Relaxed structures from a DFT study of a Si dangling bond (backed by two Si and one O) near the interface of SiO2 on Si(001)

They can include metastable forms and reference structures, such as a clean host or a free molecule. Learned potentials proposed many of the starting structures, and made any amorphous part.

A reaction's end (H7O87Si166, net moment 1 μB), relaxed in r2SCAN:
260
Lattice="12.1738 0 0 0 12.1738 0 -0.3008 0.1299 29.8115" pbc="T T T"
O 5.976 6.069 0.097
Si 9.361 11.253 0.109
O 3.812 1.394 0.205
Si 2.461 8.948 0.408
Si 2.264 0.924 0.546
O 10.421 10.093 0.471
Si 4.489 5.553 0.641
Si 11.728 7.678 0.63
Si 7.116 10.57 0.629
Si 5.29 1.925 0.697
Si 11.91 3.91 0.731
Si 7.464 6.614 0.672
Si 9.561 3.287 0.889
O 9.882 0.313 1.002
Si 2.326 10.983 1.683
Si 3.521 7.341 1.825
Si 6.115 0.084 1.925
Si 7.207 8.59 1.927
Si 10.909 9.436 1.919
Si 1.118 2.438 1.951
Si 8.416 4.966 2.038
Si 12.104 5.87 1.982
Si 4.824 3.738 2.072
Si 9.663 1.398 2.214
Si 4.175 11.565 3.148
Si 5.329 8.013 3.24
Si 0.515 10.421 3.164
Si 2.921 3.145 3.317
Si 1.764 6.645 3.26
Si 9.041 9.099 3.328
Si 7.808 0.694 3.434
Si 11.581 1.788 3.45
Si 6.644 4.289 3.414
Si 10.25 5.559 3.388
Si 1.125 8.554 4.545
Si 3.546 1.225 4.566
Si 5.993 6.185 4.646
Si 4.755 9.808 4.631
Si 10.877 3.684 4.698
Si 2.364 4.923 4.726
Si 8.443 10.967 4.671
Si -0.048 12.115 4.724
Si 7.206 2.486 4.793
Si 9.652 7.35 4.76
Si 1.779 0.618 6.021
Si 5.332 1.841 6.026
Si 4.2 5.537 6.043
Si 11.521 7.979 6.021
Si 2.931 9.163 5.975
Si 6.595 10.375 6.015
Si 9.064 3.081 6.085
Si 0.521 4.313 6.053
Si 7.801 6.743 6.063
Si 10.261 11.564 6.051
Si 9.668 1.236 7.404
Si 1.143 2.463 7.374
Si 4.775 3.685 7.384
Si 8.427 4.912 7.419
Si -0.075 6.146 7.395
Si 3.565 7.362 7.38
Si 7.203 8.567 7.412
Si 10.878 9.763 7.424
Si 2.358 10.974 7.381
Si 5.986 12.202 7.382
Si 7.821 0.649 8.742
Si 2.956 3.089 8.747
Si 11.492 1.867 8.753
Si 6.595 4.284 8.764
Si 10.268 5.533 8.756
Si 1.749 6.739 8.753
Si 5.386 7.947 8.771
Si 9.039 9.154 8.778
Si 0.532 10.404 8.762
Si 4.171 11.581 8.751
Si -0.076 0.062 10.125
Si 3.561 1.254 10.099
Si 7.23 2.471 10.123
Si 10.895 3.706 10.114
Si 2.369 4.914 10.119
Si 5.982 6.105 10.144
Si 9.633 7.316 10.144
Si 1.122 8.563 10.103
Si 4.781 9.773 10.124
Si 8.431 11.006 10.109
Si 1.747 0.671 11.488
Si 5.388 1.857 11.454
Si 9.059 3.119 11.474
Si 0.563 4.294 11.478
Si 4.163 5.51 11.532
Si 7.808 6.693 11.517
Si 11.476 7.942 11.463
Si 2.949 9.147 11.457
Si 6.604 10.404 11.468
Si 10.255 11.636 11.461
Si 5.991 0.058 12.834
Si 9.678 1.309 12.823
Si -0.033 6.124 12.817
Si 7.176 8.56 12.8
Si 10.824 9.78 12.784
Si 2.335 10.975 12.78
Si 1.189 2.498 12.893
Si 4.801 3.65 12.853
Si 8.444 4.884 12.932
Si 3.531 7.361 12.877
Si 8.983 9.206 14.144
Si 0.494 10.332 14.104
Si 7.824 0.764 14.167
Si 11.492 1.931 14.211
Si 10.357 5.549 14.2
Si 5.375 7.985 14.197
Si 4.142 11.562 14.152
Si 3.047 3.025 14.299
Si 6.571 4.239 14.287
Si 1.727 6.717 14.276
Si 8.327 11.078 15.45
Si -0.068 12.194 15.414
Si 5.982 6.164 15.519
Si 9.709 7.423 15.481
Si 3.593 1.12 15.645
Si 10.934 3.743 15.629
Si 2.507 4.907 15.616
Si 1.04 8.57 15.593
Si 4.768 9.793 15.58
Si 7.147 2.397 15.75
Si 10.3 11.4 16.611
Si 7.943 6.574 16.697
Si 1.785 0.122 16.83
Si 8.896 3.563 16.846
Si 6.423 10.937 16.82
Si 0.686 4.345 16.936
Si 11.241 8.496 16.928
Si 2.824 9.376 16.853
Si 5.545 1.059 17.018
Si 4.303 5.582 17.04
O 8.301 5.05 17.217
O 10.742 10.021 17.354
O 2.313 10.843 17.376
O 0.405 5.809 17.606
H 4.787 4.367 17.765
O 7.839 7.604 17.962
O 10.012 0.217 18.166
O 1.214 0.786 18.216
H 9.764 1.175 18.193
O 1.02 3.381 18.226
O 3.054 8.441 18.198
O 6.908 10.161 18.204
O 9.309 3.021 18.383
O 11.319 7.856 18.434
Si 4.132 7.313 18.672
Si 11.706 6.349 18.848
Si 7.022 8.673 18.843
O 10.381 5.439 18.973
O 5.522 8.097 18.991
H 10.489 12.171 18.989
Si 1.574 2.113 19.055
Si 4.602 1.353 19.206
O 3.182 2.187 19.244
Si 9.672 4.122 19.564
O 4.331 12.025 19.809
O 5.602 2.151 20.208
O 0.404 6.317 20.187
O 3.71 6.724 20.154
O 7.829 8.804 20.238
O 8.367 4.582 20.364
O 0.777 1.981 20.465
O 10.739 3.402 20.506
H 2.137 11.01 20.588
O 6.067 5.71 20.781
O 10.571 0.85 21.034
O 7.984 1.449 21.048
H 2.419 7.927 21.111
O 8.739 11.131 21.126
Si 3.467 11.39 21.054
Si 11.524 2.189 21.188
Si 4.714 6.358 21.395
Si 6.544 2.027 21.514
Si 7.275 4.912 21.494
Si 9.098 0.437 21.64
Si 8.119 9.691 21.556
Si 0.534 6.933 21.671
O 4.21 10.096 21.679
O 1.718 8.023 21.767
O 6.752 3.511 22.123
O 11.319 7.655 22.058
O 3.35 0.353 22.205
O 5.095 7.703 22.196
O 4.018 5.245 22.333
O 6.722 9.851 22.335
O 9.192 9.032 22.545
O 5.869 1.068 22.64
O 0.765 5.661 22.645
Si 5.238 9.264 22.595
O 11.72 2.587 22.735
O 7.815 5.839 22.707
O 9.059 0.574 23.242
Si 4.339 1.133 23.213
O 3.911 2.684 23.165
O 9.964 4.545 23.208
Si 10.395 8.228 23.238
Si 3.885 4.23 23.588
Si 8.95 5.638 23.848
Si 10.986 3.487 23.873
O 9.746 7.017 24.105
Si 1.073 5.293 24.181
O 11.29 9.14 24.236
O 4.973 9.425 24.192
O 2.458 4.495 24.283
O 11.291 0.223 24.471
Si 9.847 0.928 24.606
O 4.244 0.447 24.681
O -0.083 4.291 24.73
O 5.047 4.502 24.687
O 10.092 2.513 24.794
O 1.122 6.652 25.034
O 1.694 11.986 24.961
O 4.802 7.043 25.117
O 8.346 5.109 25.239
Si 5.428 8.496 25.448
O 7.055 8.487 25.593
Si 0.221 12.148 25.615
Si 11.172 9.371 25.848
Si 3.085 12.267 25.76
O 9.027 0.411 25.869
Si 4.938 5.617 25.861
O 9.577 9.425 26.093
O -0.246 10.743 26.31
Si 1.109 7.366 26.485
O 2.253 8.511 26.496
O 0.313 1.313 26.564
O 11.854 8.126 26.644
Si 8.061 9.256 26.618
O 2.908 1.386 26.729
Si 7.737 5.074 26.734
O 3.311 10.991 26.718
O 3.66 5.255 26.758
O 6.269 5.748 26.755
O 7.434 10.739 26.817
O 4.811 8.957 26.875
O 7.449 3.551 27.171
Si 8.258 12.084 27.181
Si 3.317 9.467 27.254
Si 1.557 1.921 27.462
O 1.75 3.542 27.61
O 1.373 6.198 27.595
O 7.26 1.037 27.743
O 8.733 5.876 27.732
Si 2.471 5.001 27.816
O 8.16 8.46 28.016
O 9.315 11.727 28.349
Si 7.277 2.517 28.397
Si 8.737 7.142 28.786
O 3.014 9.377 28.84
O 1.269 1.203 28.884
H -0.163 4.28 29.133
O 5.884 2.612 29.232
H 6.028 10.489 29.196
O 8.555 2.8 29.337
O 3.162 5.152 29.273
O 10.267 7.42 29.311
O 0.666 8.456 29.806

A reaction's end (H7O87Si166, net moment 1 μB), relaxed in r2SCAN:
260
Lattice="12.1738 0 0 0 12.1738 0 -0.3008 0.1299 29.8115" pbc="T T T"
O 0.965 8.325 -0.001
O 5.97 6.069 0.1
Si 9.356 11.246 0.114
O 3.809 1.384 0.212
Si 2.46 8.948 0.402
Si 2.258 0.92 0.537
O 10.414 10.084 0.478
Si 4.481 5.551 0.635
Si 11.726 7.675 0.629
Si 7.111 10.564 0.627
Si 5.286 1.919 0.699
Si 11.905 3.905 0.73
Si 7.457 6.617 0.671
Si 9.557 3.28 0.892
O 9.877 0.299 1.017
Si 2.319 10.979 1.68
Si 3.515 7.337 1.822
Si 6.11 0.076 1.924
Si 1.111 2.43 1.947
Si 7.198 8.587 1.931
Si 10.905 9.427 1.923
Si 8.409 4.963 2.032
Si 12.098 5.866 1.98
Si 4.816 3.734 2.068
Si 9.657 1.392 2.22
Si 4.169 11.558 3.145
Si 5.32 8.007 3.24
Si 0.51 10.415 3.162
Si 2.913 3.138 3.314
Si 1.76 6.638 3.256
Si 9.035 9.091 3.329
Si 7.799 0.686 3.434
Si 11.577 1.781 3.449
Si 6.638 4.283 3.408
Si 10.242 5.553 3.383
Si 1.118 8.546 4.54
Si 3.538 1.217 4.561
Si 5.985 6.176 4.641
Si 4.745 9.802 4.628
Si 10.869 3.677 4.692
Si 2.357 4.915 4.721
Si 8.436 10.958 4.668
Si 12.119 12.107 4.722
Si 7.197 2.48 4.786
Si 9.644 7.34 4.757
Si 1.771 0.606 6.018
Si 5.324 1.833 6.019
Si 0.512 4.304 6.046
Si 4.193 5.527 6.038
Si 11.514 7.968 6.016
Si 2.922 9.154 5.97
Si 6.589 10.365 6.009
Si 10.254 11.554 6.046
Si 9.056 3.071 6.077
Si 7.792 6.733 6.057
Si 9.66 1.226 7.396
Si 1.133 2.452 7.367
Si 4.765 3.674 7.38
Si 8.418 4.901 7.411
Si 12.09 6.134 7.39
Si 3.558 7.353 7.376
Si 7.196 8.556 7.409
Si 10.869 9.752 7.417
Si 2.347 10.96 7.381
Si 5.978 12.191 7.375
Si 7.813 0.635 8.732
Si 11.484 1.855 8.743
Si 2.945 3.076 8.739
Si 10.258 5.519 8.748
Si 1.741 6.728 8.744
Si 4.164 11.569 8.742
Si 6.588 4.27 8.755
Si 5.378 7.938 8.767
Si 9.034 9.139 8.772
Si 0.517 10.388 8.76
Si -0.086 0.05 10.116
Si 3.554 1.24 10.086
Si 7.22 2.456 10.109
Si 10.885 3.691 10.105
Si 2.359 4.902 10.106
Si 5.974 6.091 10.131
Si 9.625 7.298 10.14
Si 1.107 8.542 10.099
Si 4.772 9.764 10.116
Si 8.425 10.992 10.098
Si 5.38 1.843 11.443
Si 2.933 9.14 11.443
Si 1.74 0.653 11.475
Si 9.047 3.098 11.462
Si 0.557 4.278 11.467
Si 4.153 5.499 11.516
Si 7.801 6.676 11.511
Si 11.462 7.913 11.473
Si 6.599 10.396 11.46
Si 10.248 11.618 11.454
Si 9.665 1.293 12.814
Si 4.788 3.64 12.841
Si -0.047 6.079 12.836
Si 7.17 8.548 12.789
Si 10.822 9.76 12.775
Si 2.314 10.957 12.775
Si 5.986 12.224 12.828
Si 1.187 2.485 12.871
Si 8.429 4.853 12.922
Si 3.511 7.35 12.853
Si 8.97 9.204 14.117
Si 0.487 10.311 14.107
Si 4.129 11.554 14.13
Si 7.819 0.745 14.166
Si 11.509 1.873 14.167
Si 10.32 5.511 14.194
Si 5.347 7.992 14.165
Si 3.039 3.014 14.283
Si 6.55 4.236 14.273
Si 1.727 6.696 14.265
Si 9.706 7.4 15.431
Si 8.354 11.063 15.449
Si -0.117 12.145 15.421
Si 5.955 6.18 15.485
Si 3.58 1.105 15.622
Si 2.512 4.896 15.603
Si 1.039 8.54 15.579
Si 4.753 9.793 15.562
Si 7.112 2.401 15.734
Si 10.976 3.408 15.902
Si 7.914 6.629 16.646
Si 1.76 0.128 16.802
Si 2.81 9.375 16.841
Si 6.424 10.937 16.786
Si 10.254 11.449 16.76
H 11.048 2.216 16.886
Si 8.802 3.594 16.91
Si 11.227 8.461 16.891
Si 5.522 1.05 16.999
Si 0.734 4.333 16.981
Si 4.3 5.587 17.025
O 8.234 5.104 17.158
O 10.715 9.962 17.241
O 2.3 10.847 17.342
O 0.399 5.812 17.582
H 4.796 4.367 17.731
O 7.826 7.673 17.895
O 9.938 0.096 18.136
H 9.833 1.055 18.144
O 1.263 0.845 18.175
O 3.055 8.445 18.185
O 6.849 10.186 18.196
O 1.166 3.455 18.294
O 11.292 7.833 18.4
O 9.103 3.11 18.459
Si 4.128 7.315 18.666
Si 11.689 6.336 18.829
Si 7.008 8.702 18.826
O 10.375 5.415 18.946
O 5.524 8.082 18.982
Si 1.62 2.122 19.083
Si 4.639 1.328 19.221
O 3.228 2.159 19.303
Si 9.643 4.139 19.609
O 4.38 11.997 19.817
O 3.701 6.718 20.141
O 5.67 2.123 20.189
O 0.383 6.315 20.172
O 7.82 8.821 20.214
O 0.799 1.973 20.472
O 10.74 3.359 20.46
O 8.424 4.69 20.483
H 2.148 11.033 20.561
O 6.06 5.723 20.803
Si 3.478 11.386 21.047
O 8.04 1.494 21.097
H 2.392 7.959 21.085
O 8.699 11.148 21.142
O 10.617 0.847 21.189
Si 11.543 2.183 21.195
Si 4.691 6.353 21.396
Si 6.58 2.033 21.522
Si 7.261 4.944 21.55
Si 8.107 9.701 21.542
Si 9.122 0.431 21.666
Si 0.52 6.935 21.655
O 1.69 8.042 21.739
O 4.187 10.079 21.684
O 6.734 3.526 22.13
O 11.301 7.636 22.057
O 3.37 0.348 22.2
O 5.049 7.692 22.215
O 3.987 5.235 22.322
O 6.706 9.819 22.327
O 9.18 9.027 22.525
O 5.882 1.078 22.641
O 0.781 5.672 22.633
Si 5.221 9.252 22.598
O 11.776 2.684 22.715
O 7.748 5.86 22.795
Si 4.353 1.133 23.207
O 3.905 2.679 23.168
O 9.949 4.584 23.195
Si 10.381 8.235 23.227
O 9.014 0.514 23.283
Si 3.866 4.225 23.582
Si 10.985 3.526 23.847
Si 8.941 5.659 23.872
O 9.732 7.042 24.122
Si 1.07 5.306 24.172
O 11.284 9.152 24.218
O 4.968 9.429 24.197
O 2.442 4.483 24.288
O 11.3 0.247 24.454
Si 9.845 0.936 24.593
O 4.255 0.45 24.681
O 10.085 2.527 24.738
O -0.112 4.343 24.736
O 5.035 4.511 24.674
O 1.15 6.669 25.02
O 1.701 11.996 24.956
O 4.797 7.051 25.132
O 8.386 5.104 25.274
Si 5.428 8.504 25.451
O 7.056 8.491 25.597
Si 0.223 12.161 25.598
Si 11.178 9.38 25.828
Si 3.091 12.277 25.755
O 9.075 0.453 25.906
Si 4.938 5.617 25.855
O 9.585 9.427 26.093
O -0.244 10.753 26.291
Si 1.119 7.377 26.47
O 2.261 8.524 26.499
O 0.315 1.319 26.558
O 11.864 8.136 26.627
Si 8.069 9.263 26.61
O 2.912 1.396 26.726
Si 7.74 5.069 26.747
O 6.271 5.74 26.748
O 3.312 11.006 26.725
O 3.667 5.248 26.762
O 7.453 10.751 26.804
O 4.818 8.972 26.882
O 7.447 3.547 27.186
Si 8.274 12.093 27.181
Si 3.322 9.48 27.253
Si 1.557 1.927 27.451
O 1.743 3.548 27.612
O 1.377 6.208 27.583
O 7.26 1.028 27.754
Si 2.468 5.006 27.806
O 8.722 5.869 27.763
O 8.163 8.469 28.015
Si 7.276 2.507 28.402
O 9.316 11.724 28.361
Si 8.731 7.152 28.788
O 3.015 9.385 28.842
O 1.268 1.207 28.878
H -0.165 4.272 29.134
O 5.884 2.606 29.241
H 6.026 10.479 29.194
O 8.554 2.785 29.347
O 3.151 5.155 29.271
O 10.262 7.421 29.318

A reaction's end (H7O87Si166, net moment 1 μB), relaxed in r2SCAN:
260
Lattice="12.1738 0 0 0 12.1738 0 -0.3008 0.1299 29.8115" pbc="T T T"
O 5.97 6.066 0.098
Si 9.358 11.246 0.1
O 3.805 1.382 0.207
Si 2.459 8.944 0.402
Si 2.255 0.918 0.537
O 10.416 10.086 0.469
Si 4.481 5.548 0.634
Si 11.726 7.673 0.629
Si 7.113 10.561 0.621
Si 5.284 1.914 0.694
Si 11.905 3.905 0.724
Si 7.456 6.614 0.673
Si 9.556 3.28 0.885
O 9.876 0.302 1
Si 2.32 10.976 1.677
Si 3.516 7.335 1.821
Si 6.111 0.073 1.918
Si 1.112 2.431 1.943
Si 7.199 8.587 1.929
Si 10.905 9.43 1.916
Si 8.41 4.96 2.03
Si 12.1 5.863 1.978
Si 4.818 3.731 2.064
Si 9.659 1.39 2.209
Si 4.171 11.555 3.141
Si 5.322 8.006 3.237
Si 0.511 10.413 3.158
Si 2.915 3.136 3.309
Si 1.762 6.636 3.255
Si 9.037 9.09 3.324
Si 7.802 0.684 3.426
Si 11.578 1.779 3.441
Si 6.639 4.278 3.405
Si 10.244 5.55 3.38
Si 1.12 8.545 4.537
Si 3.542 1.216 4.555
Si 5.989 6.175 4.636
Si 4.747 9.8 4.625
Si 10.872 3.675 4.686
Si 2.361 4.912 4.716
Si 8.438 10.957 4.663
Si 12.122 12.107 4.715
Si 7.201 2.476 4.782
Si 9.649 7.34 4.753
Si 1.776 0.605 6.01
Si 5.327 1.829 6.014
Si 0.516 4.303 6.039
Si 4.198 5.524 6.032
Si 11.518 7.967 6.014
Si 2.924 9.152 5.968
Si 6.59 10.364 6.006
Si 10.257 11.554 6.039
Si 9.061 3.068 6.072
Si 7.797 6.732 6.052
Si 9.664 1.225 7.392
Si 1.138 2.451 7.359
Si 4.772 3.672 7.374
Si 8.425 4.899 7.405
Si 12.097 6.131 7.386
Si 3.561 7.348 7.371
Si 7.2 8.555 7.403
Si 10.875 9.755 7.411
Si 2.352 10.963 7.376
Si 5.979 12.191 7.374
Si 7.816 0.634 8.727
Si 11.49 1.854 8.734
Si 2.95 3.075 8.73
Si 6.597 4.267 8.749
Si 10.265 5.519 8.742
Si 1.749 6.722 8.744
Si 4.165 11.57 8.745
Si 5.381 7.932 8.759
Si 9.038 9.146 8.763
Si 0.525 10.392 8.752
Si -0.081 0.052 10.111
Si 3.551 1.247 10.087
Si 7.226 2.454 10.107
Si 10.892 3.688 10.097
Si 2.371 4.892 10.107
Si 5.984 6.086 10.124
Si 9.636 7.307 10.123
Si 1.119 8.546 10.088
Si 4.777 9.758 10.109
Si 8.426 10.994 10.096
Si 5.38 1.846 11.438
Si 2.943 9.132 11.439
Si 10.251 11.627 11.449
Si 1.736 0.66 11.48
Si 9.057 3.096 11.457
Si 0.561 4.272 11.463
Si 4.173 5.482 11.518
Si 7.813 6.686 11.492
Si 11.473 7.929 11.453
Si 6.599 10.387 11.455
Si 9.665 1.292 12.822
Si -0.033 6.101 12.797
Si 3.535 7.336 12.845
Si 7.186 8.545 12.787
Si 10.823 9.771 12.764
Si 2.325 10.958 12.764
Si 5.969 12.216 12.81
Si 1.173 2.484 12.892
Si 4.817 3.627 12.866
Si 8.45 4.871 12.893
Si 7.801 0.712 14.131
Si 8.985 9.204 14.121
Si 0.493 10.327 14.085
Si 4.124 11.551 14.136
Si 11.481 1.897 14.216
Si 10.354 5.511 14.167
Si 1.741 6.686 14.237
Si 5.37 7.971 14.162
Si 3.039 3.009 14.289
Si 6.613 4.242 14.264
Si 9.73 7.401 15.408
Si -0.114 12.149 15.424
Si 5.982 6.157 15.494
Si 1.065 8.538 15.536
Si 4.769 9.775 15.548
Si 8.346 11.057 15.456
Si 3.567 1.104 15.635
Si 10.908 3.721 15.626
Si 2.495 4.888 15.606
Si 7.301 2.195 15.951
Si 7.943 6.662 16.642
Si 10.268 11.424 16.734
Si 1.755 0.095 16.812
H 8.286 1.295 16.754
Si 2.829 9.348 16.817
Si 6.404 10.935 16.795
Si 8.898 3.665 16.935
Si 0.665 4.317 16.929
Si 11.275 8.439 16.856
Si 5.492 1.026 17.021
Si 4.304 5.564 17.02
O 8.326 5.173 17.199
O 10.752 9.936 17.189
O 2.31 10.813 17.325
O 0.381 5.762 17.623
H 4.788 4.336 17.721
O 7.851 7.736 17.863
O 9.973 0.142 18.071
O 1.229 0.739 18.222
O 1.019 3.327 18.182
O 3.068 8.421 18.164
O 6.817 10.206 18.22
O 11.396 7.874 18.385
O 9.271 3.206 18.459
Si 4.138 7.293 18.66
H 10.631 0.151 18.775
Si 7.007 8.714 18.822
Si 11.743 6.385 18.871
Si 1.563 2.08 19.049
O 5.54 8.054 18.97
O 10.382 5.565 19.1
Si 4.583 1.331 19.216
O 3.171 2.176 19.241
Si 9.687 4.221 19.653
O 4.3 12.011 19.827
O 3.705 6.717 20.139
O 5.587 2.137 20.203
O 0.498 6.394 20.175
O 7.82 8.827 20.211
O 0.77 1.981 20.459
O 10.781 3.468 20.538
O 8.401 4.664 20.49
H 2.109 10.994 20.613
O 6.053 5.718 20.813
O 10.569 0.894 21.085
O 7.974 1.475 21.061
O 8.718 11.149 21.139
Si 3.44 11.383 21.073
Si 11.525 2.216 21.197
H 2.409 8.048 21.162
Si 4.686 6.357 21.399
Si 6.528 2.03 21.514
Si 8.114 9.703 21.539
Si 9.092 0.458 21.63
Si 7.247 4.929 21.559
Si 0.565 6.952 21.686
O 4.191 10.092 21.695
O 1.749 8.035 21.863
O 6.707 3.513 22.135
O 11.33 7.649 22.051
O 3.323 0.346 22.223
O 5.055 7.701 22.208
O 3.981 5.244 22.332
O 6.714 9.828 22.328
O 9.191 9.021 22.512
O 5.848 1.064 22.635
O 0.768 5.659 22.639
Si 5.228 9.258 22.599
O 11.749 2.622 22.746
O 7.744 5.84 22.804
O 9.033 0.574 23.244
Si 4.325 1.131 23.214
O 3.89 2.681 23.168
O 9.945 4.556 23.21
Si 10.392 8.229 23.218
Si 3.863 4.227 23.586
Si 10.98 3.504 23.87
Si 8.944 5.646 23.873
O 9.744 7.027 24.1
Si 1.065 5.297 24.178
O 11.281 9.147 24.221
O 4.975 9.427 24.199
O 2.441 4.485 24.297
O 11.283 0.228 24.461
Si 9.837 0.934 24.59
O 4.24 0.449 24.688
O -0.107 4.323 24.742
O 5.034 4.504 24.678
O 10.088 2.518 24.785
O 1.134 6.663 25.023
O 1.688 11.987 24.962
O 4.792 7.044 25.129
O 8.392 5.109 25.283
Si 5.426 8.496 25.451
O 7.053 8.477 25.598
Si 0.21 12.152 25.605
Si 11.169 9.372 25.832
Si 3.078 12.27 25.761
O 9.032 0.422 25.871
Si 4.935 5.612 25.857
O 9.576 9.419 26.091
O -0.255 10.745 26.3
Si 1.11 7.371 26.473
O 2.252 8.517 26.499
O 0.302 1.314 26.56
O 11.854 8.128 26.631
Si 8.061 9.251 26.614
O 2.899 1.388 26.731
O 6.269 5.739 26.749
O 3.305 10.998 26.727
Si 7.737 5.065 26.751
O 3.664 5.244 26.764
O 7.437 10.735 26.813
O 4.812 8.963 26.88
O 7.441 3.541 27.179
Si 8.26 12.081 27.172
Si 3.317 9.472 27.253
Si 1.545 1.922 27.454
O 1.738 3.543 27.612
O 1.372 6.201 27.585
O 7.255 1.023 27.748
Si 2.465 5 27.808
O 8.718 5.858 27.774
O 8.161 8.458 28.017
O 9.314 11.721 28.345
Si 7.272 2.502 28.397
Si 8.73 7.144 28.794
O 3.015 9.377 28.842
O 1.258 1.203 28.88
H -0.166 4.276 29.127
O 5.88 2.601 29.235
H 6.023 10.474 29.19
O 8.55 2.784 29.34
O 3.149 5.151 29.272
O 10.262 7.416 29.318
O 0.664 8.451 29.808
